Relaxed structures: amorphous C46N31Si23 at 2.755 g/cm³

A learned potential made each cell by melting and quenching, and DFT then relaxed it at 0 K.

A cell of the glass, at a fixed density (C45N30Si23), relaxed in r2SCAN+rVV10:
98
Lattice="9.8935 0 0 0 9.8935 0 0 0 9.8935" pbc="T T T"
N 5.926 1.69 0.026
C 0.01 8.163 0.22
C 2.793 9.704 0.226
Si 6.748 3.18 0.325
C 8.797 0.406 0.428
N 8.475 2.877 0.415
Si 3.924 6.008 0.391
C 2.792 2.212 0.551
N 7.972 5.329 0.756
N 5.351 8.948 0.842
Si 9.357 4.303 0.894
N 9.193 7.678 1.232
Si 6.103 0.555 1.312
C 7.867 9.769 1.307
N 2.543 6.059 1.402
N 5.296 6.325 1.389
C 2.448 9.56 1.571
C 8.175 8.411 1.699
C 2.691 2.079 1.931
N 6.163 3.725 1.913
Si 6.681 5.362 1.952
Si 5.557 7.867 2.143
C 2.579 0.795 2.403
N 0.253 4.289 2.428
C 2.286 7.053 2.358
C 2.161 8.418 2.397
Si 1.959 4.833 2.608
N 7.291 7.777 2.591
N 5.368 1.211 2.756
C 3.044 3.2 2.88
Si 5.113 2.916 3.007
C 7.598 6.471 3.117
C 9.622 0.326 3.506
C 9.187 1.499 3.485
N 2.05 6.309 3.542
C 9.382 3.977 3.589
N 4.85 8.457 3.588
C 2.686 0.445 3.83
C 1.917 8.969 3.804
Si 4.582 0.215 3.96
C 9.158 2.664 4.113
C 0.492 9.331 4.108
N 5.081 5.847 4.202
C 8.427 6.211 4.164
C 2.565 2.898 4.263
C 8.794 4.867 4.45
C 2.127 1.609 4.642
N 5.374 3.251 4.701
Si 5.064 7.339 4.894
Si 2.054 7.434 4.868
C 8.858 7.206 5.118
N 2.78 3.987 5.157
Si 4.513 4.658 5.171
C 0.262 7.624 5.381
N 5.166 0.632 5.5
C 8.906 2.747 5.63
C 0.152 9.112 5.596
C 7.891 8.134 5.659
C 1.332 1.378 5.756
C 8.637 4.254 5.764
N 6.477 8.011 5.805
Si 5.836 2.178 5.936
N 3.499 7.422 5.89
C 8.588 9.309 5.992
C 7.721 1.871 6.116
C 1.157 0.069 6.319
C 7.753 0.514 6.32
C 0.477 2.572 6.28
Si 1.72 4.069 6.489
Si 6.088 9.537 6.537
C 8.716 4.929 6.891
N 4.573 5.133 6.858
Si 3.455 6.372 7.249
N 1.833 5.65 7.324
N 4.934 2.497 7.462
C 0.682 2.47 7.74
C 1.296 9.573 7.7
N 1.851 3.069 7.97
C 8.866 5.586 7.999
Si 4.964 4.089 8.135
N 5.265 9.585 8.055
C 0.422 0.232 8.599
Si 0.674 5.886 8.635
Si 4.771 1.251 8.654
C 9.843 1.613 8.653
N 6.605 7.183 8.768
N 3.735 7.267 8.828
N 6.423 4.296 8.931
Si 2.295 8.435 8.885
Si 7.36 5.768 9.065
Si 5.449 8.251 9.125
N 3.773 4.573 9.359
N 0.982 7.404 9.414
Si 2.31 3.681 9.529
C 3.138 1.093 9.635
C 9 1.739 9.741
C 9.758 9.474 9.731
N 0.853 4.585 9.792

A cell of the glass, at a fixed density (C47N32Si23), relaxed in r2SCAN+rVV10:
102
Lattice="9.9992 0 0 0 9.9992 0 0 0 9.9992" pbc="T T T"
C 1.178 3.529 0.016
C 2.75 6.027 0.002
C 3.399 4.705 0.083
C 4.379 1.788 0.248
C 6.707 1.931 0.329
C 8.969 2.611 0.269
C 1.332 5.911 0.267
C 4.731 4.383 0.38
C 7.698 7.172 0.436
C 0.685 4.697 0.575
C 6.862 5.855 0.613
C 3.91 0.245 0.815
Si 5.236 8.621 1.031
N 7.049 8.21 1.064
C 6.334 2.872 1.238
C 4.863 3.05 1.172
C 8.627 3.638 1.166
C 9.588 4.624 1.469
C 7.302 3.773 1.919
C 6.745 5.235 1.942
C 2.991 0.345 2
C 1.739 0.815 2.015
N 0.75 1.416 2.341
N 4.701 7.739 2.416
C 4.115 2.9 2.516
N 9.535 5.38 2.57
Si 7.659 8.837 2.625
N 9.088 9.545 2.563
N 2.975 3.449 2.721
C 5.726 5.469 2.816
C 4.619 6.426 2.804
N 6.188 9.766 2.943
N 4.763 1.923 3.344
Si 9.319 0.973 3.372
C 7.513 3.361 3.423
N 7.776 1.925 3.484
Si 3.545 0.699 3.698
Si 6.266 1.224 3.843
C 3.656 6.064 3.776
Si 5.499 8.469 3.814
Si 9.056 4.399 3.873
Si 1.843 3.194 4.021
N 7.264 7.79 4.041
C 5.574 4.746 4.075
N 0.059 2.986 4.173
C 6.467 3.768 4.425
N 0.504 7.565 4.522
N 2.405 1.624 4.562
Si 1.865 6.398 4.638
N 4.081 9.253 4.585
C 4.395 5.259 4.703
Si 8.744 7.125 4.899
N 1.739 4.676 4.994
N 9.618 0.539 5.104
N 8.691 5.442 5.156
Si 0.288 8.98 5.64
N 6.184 1.177 5.662
Si 9.658 2.158 5.725
Si 3.216 8.577 5.994
Si 6.662 2.818 6.086
N 2.739 6.954 6.063
Si 2.207 1.235 6.2
N 1.812 9.531 6.301
Si 3.83 5.663 6.432
N 9.029 7.992 6.449
N 8.337 3.048 6.456
N 1.078 2.422 6.687
Si 1.466 4.158 6.707
Si 8.831 4.768 6.766
Si 5.102 0.489 6.883
N 3.75 1.53 6.89
N 4.524 8.884 7.015
N 3.095 4.33 7.243
N 5.691 3.526 7.394
N 5.109 6.296 7.358
N 0.292 4.99 7.47
N 7.691 5.717 7.648
Si 4.002 2.987 7.735
Si 8.328 7.335 7.87
Si 6.144 5.112 8.032
Si 5.293 7.84 8.076
N 6.987 8.463 8.197
C 5.915 0.551 8.54
C 7.137 9.776 8.636
C 9.655 0.145 9.2
C 8.267 0.52 9.156
C 0.721 1.18 9.32
C 2.188 1.023 9.355
C 3.146 2.258 9.454
C 9.844 8.825 9.476
C 5.641 1.394 9.587
C 9.039 7.451 9.691
N 4.68 7.686 9.674
C 1.064 8.178 9.66
C 2.418 8.48 9.69
C 2.866 9.867 9.739
C 0.297 2.436 9.78
C 3.283 7.354 9.788
C 8.001 1.678 9.881
C 2.555 3.516 9.913
C 5.92 5.179 9.861
C 0.499 6.959 9.974

A cell of the glass, at a fixed density (C45N30Si23), relaxed in r2SCAN+rVV10:
98
Lattice="9.8935 0 0 0 9.8935 0 0 0 9.8935" pbc="T T T"
N 7.782 4.8 0.048
N 5.068 7.499 0.102
N 1.639 1.17 0.2
N 4.16 1.875 0.157
N 7.834 7.633 0.156
C 2.819 6.412 0.451
C 1.516 7.022 0.459
N 5.378 4.353 0.76
N 6.167 0.084 0.945
Si 7.3 1.443 1.038
Si 1.943 9.592 0.966
N 8.864 0.746 1.082
C 3.055 5.299 1.23
C 0.518 6.622 1.428
Si 4.667 0.851 1.521
C 4.323 4.708 1.545
Si 6.942 4.443 1.613
Si 8.562 7.218 1.666
N 3.424 9.625 1.769
N 7.693 2.898 1.94
C 2.172 4.959 2.277
N 7.565 5.96 2.344
C 0.92 5.559 2.365
N 1.028 9.486 2.497
Si 9.243 0.017 2.58
N 8.063 8.534 2.789
N 5.074 1.671 2.904
C 4.396 4.648 2.937
C 6.401 6.173 2.998
C 5.835 4.821 3.291
C 6.758 8.524 3.345
Si 2.65 9.375 3.294
C 2.999 4.44 3.403
C 5.839 7.408 3.36
Si 8.411 2.816 3.46
C 0.186 5.192 3.593
C 3.13 7.681 3.68
N 8.841 1.161 3.779
N 9.823 3.78 3.873
C 4.456 7.268 3.963
Si 5.003 0.958 4.402
C 6.281 9.469 4.409
C 2.6 3.936 4.641
C 6.381 4.432 4.62
C 9.887 6.151 4.584
N 3.316 0.361 4.692
C 7.257 3.41 4.713
C 2.466 6.934 4.664
C 1.058 7.085 5.041
Si 0.997 3.223 5.188
Si 9.401 0.752 5.33
C 3.813 6.541 5.266
N 1.022 1.482 5.531
C 8.735 5.92 5.479
C 4.308 5.204 5.638
C 8.024 8.217 5.568
C 6.834 9.085 5.576
C 3.612 4.022 5.651
C 7.744 6.865 5.69
C 5.77 5.183 5.817
N 5.495 1.79 5.932
C 0.709 8.102 5.925
C 9.31 8.818 5.852
Si 2.359 0.545 6.152
Si 7.106 2.441 6.209
C 6.429 6.535 6.356
N 8.234 1.241 6.497
C 4.07 7.484 6.463
C 5.398 7.687 6.642
Si 4.231 2.641 6.752
N 0.405 3.762 6.765
Si 9.074 4.933 6.936
C 1.681 8.705 6.91
C 6.214 8.854 6.932
C 2.994 8.025 7.313
N 3.226 1.361 7.404
N 7.588 3.758 7.38
Si 8.44 9.732 7.424
Si 6.085 4.661 7.512
N 6.6 6.218 7.886
C 0.804 3.269 8.041
N 4.926 3.567 8.047
N 6.859 9.162 8.065
N 9.402 5.961 8.18
C 0.953 8.865 8.294
N 2.014 3.309 8.412
C 9.78 9.674 8.535
C 3.039 7.959 8.679
N 9.63 2.676 8.872
Si 8.091 3.405 9.032
Si 7.997 6.248 9.002
Si 2.764 1.911 9.057
C 1.755 8.289 9.405
N 6.894 2.255 9.471
Si 5.317 2.992 9.58
C 3.863 7.256 9.641
Si 0.006 1.161 9.687
Si 6.392 8.581 9.799

A cell of the glass, at a fixed density (C47N32Si23), relaxed in r2SCAN+rVV10:
102
Lattice="9.9992 0 0 0 9.9992 0 0 0 9.9992" pbc="T T T"
C 6.842 5.118 0.129
C 6.359 8.283 0.083
N 3.931 6.485 0.2
Si 3.263 0.78 0.363
C 6.985 9.225 0.819
C 8.43 9.763 0.897
N 3.689 9.179 1.029
Si 8.201 2.384 1.22
N 0.167 2.593 1.219
C 9.241 8.49 1.183
N 5.498 3.286 1.301
Si 9.747 4.687 1.383
N 2.899 1.852 1.711
N 8.253 3.966 1.911
Si 4.289 6.203 1.87
Si 6.588 4.6 1.955
C 8.013 0.692 2.134
N 6.013 6.346 2.138
C 6.64 9.836 2.099
N 9.267 7.959 2.331
C 4.163 8.923 2.278
Si 4.222 2.975 2.403
N 3.624 4.694 2.425
N 0.877 5.583 2.367
Si 1.293 2.067 2.507
N 3.851 7.67 2.827
C 5.317 9.718 2.901
C 6.48 7.233 3.114
C 6.466 8.746 3.202
N 0.307 0.834 3.344
Si 2.16 4.886 3.299
Si 0.259 7.036 3.307
C 8.889 0.565 3.378
N 1.794 3.254 3.665
C 6.366 4.378 3.843
C 5.315 2.15 3.889
N 1.449 8.292 3.968
C 5.279 0.676 4.123
C 7.043 6.746 4.272
Si 2.97 7.585 4.344
C 7.161 9.143 4.448
C 8.362 9.923 4.497
C 6.055 3.184 4.563
C 6.912 5.39 4.648
N 9.654 6.207 4.61
Si 1.201 9.904 4.558
N 2.692 5.911 4.654
N 2.596 0.9 4.813
Si 2.144 2.53 5.211
C 7.438 7.852 5.218
Si 4.081 0.236 5.412
C 9.19 9.363 5.642
C 8.901 8.036 5.705
N 3.708 8.483 5.661
C 9.698 6.81 5.821
C 0.513 2.68 6.01
N 3.315 3.513 6.04
C 6.429 3.419 6.091
C 7.222 4.978 6.058
C 0.32 0.17 6.231
C 9.998 3.991 6.237
C 8.557 4.098 6.229
Si 2.687 5.108 6.196
C 9.776 1.584 6.388
C 7.838 2.935 6.462
N 0.94 4.951 6.553
C 6.976 7.51 6.578
N 4.453 1.163 6.836
C 0.406 6.224 6.843
C 8.445 1.74 6.867
Si 4.723 2.928 6.891
C 7.038 6.192 6.981
Si 3.363 7.748 7.223
N 3.631 6.027 7.344
C 6.936 8.449 7.734
N 1.735 7.997 7.754
N 6.655 9.84 7.839
Si 1.115 9.571 7.918
Si 5.008 0.221 8.145
C 0.81 6.923 8.064
N 4.203 8.712 8.35
Si 7.825 1.013 8.405
N 4.762 3.553 8.493
C 7.046 6.264 8.467
N 0.611 3.121 8.716
Si 4.101 5.21 8.892
C 6.913 7.711 8.852
C 1.602 3.818 8.975
C 9.82 9.229 9.114
N 6.008 5.503 9.17
N 1.88 0.694 9.26
N 2.508 4.519 9.333
C 0.174 6.84 9.272
C 8.035 5.629 9.475
C 9.097 0.371 9.613
N 4.746 1.142 9.58
N 7.302 2.221 9.626
Si 0.52 1.726 9.676
Si 5.595 2.643 9.727
C 9.335 5.725 9.823
Si 4.497 8.074 9.913
C 9.854 8.125 9.909

A cell of the glass, at a fixed density (C45N30Si23), relaxed in r2SCAN+rVV10:
98
Lattice="9.8935 0 0 0 9.8935 0 0 0 9.8935" pbc="T T T"
N 0.553 0.412 0.043
C 6.753 3.66 0.01
C 2.778 4.642 0.014
N 6.573 9.794 0.077
N 4.979 2.045 0.315
Si 0.799 4.757 0.26
N 8.272 8.161 0.376
Si 3.382 2.841 0.554
C 6.386 4.83 0.64
C 3.043 6.013 0.587
C 3.745 9.076 0.552
N 0.191 3.188 0.703
C 6.285 2.521 0.853
Si 9.684 7.425 0.857
N 5.734 7.542 1.194
N 0.166 5.828 1.421
Si 7.091 8.845 1.571
Si 0.834 0.165 1.762
C 7.361 2.004 1.821
N 2.856 2.168 2.007
C 3.109 6.397 1.974
Si 9.132 2.696 2.086
C 6.08 4.57 2.084
Si 4.151 8.02 2.076
C 6.132 3.086 2.236
N 0.307 8.458 2.154
C 2.472 0.997 2.361
C 7.136 0.751 2.685
N 9.762 1.202 2.724
N 7.704 7.667 2.834
Si 0.535 5.348 3.083
C 2.476 5.9 3.113
C 5.378 2.297 3.244
C 5.643 5.295 3.206
N 2.741 8.718 3.209
C 5.787 0.949 3.315
N 9.277 3.92 3.37
C 2.848 0.165 3.516
Si 9.231 7.934 3.512
N 5.281 8.386 3.482
Si 6.419 6.973 3.707
Si 8.678 0.699 3.992
C 4.576 3.14 4.088
C 5.475 9.61 4.145
C 4.877 4.529 4.162
N 9.798 6.486 4.212
C 2.841 6.616 4.397
C 2.672 8.025 4.38
N 8.974 9.054 4.816
C 2.921 0.327 4.903
Si 8.548 3.479 4.962
C 3.769 2.764 5.22
N 8.964 1.847 5.261
N 7.195 6.426 5.271
N 5.709 9.615 5.398
C 4.43 5.032 5.53
C 2.743 8.884 5.496
C 3.213 1.523 5.615
Si 8.911 6.075 5.6
C 3.439 6.17 5.578
N 6.916 3.714 5.726
N 9.274 4.514 6.147
C 3.816 3.831 6.166
Si 6.267 5.306 6.255
Si 8.825 8.63 6.535
C 3.222 6.888 6.828
C 2.834 8.249 6.784
N 9.483 7.04 6.944
Si 6.219 9.888 6.914
C 3.035 1.402 6.994
Si 8.987 1.39 6.952
Si 6.404 2.74 7.082
N 7.289 1.288 7.238
N 9.795 9.807 7.297
C 3.197 3.78 7.442
N 7.291 8.58 7.368
C 3.502 0.204 7.685
C 2.867 2.477 7.836
Si 8.95 4.087 7.811
N 4.826 0.176 7.984
N 9.707 2.538 8.003
C 3.198 6.201 8.124
C 2.687 8.99 8.139
C 6.585 5.281 8.178
C 0.024 6.649 8.191
C 3.071 4.839 8.393
C 7.043 3.887 8.469
N 9.875 5.338 8.638
Si 0.86 9.25 8.605
N 2.42 2.191 9.138
N 0.466 7.582 9.058
Si 7.108 8.442 9.063
Si 0.714 2.045 9.405
C 3.16 6.898 9.392
C 3.218 8.33 9.399
C 6.227 5.827 9.47
Si 4.993 0.39 9.756
C 6.002 7.152 9.824
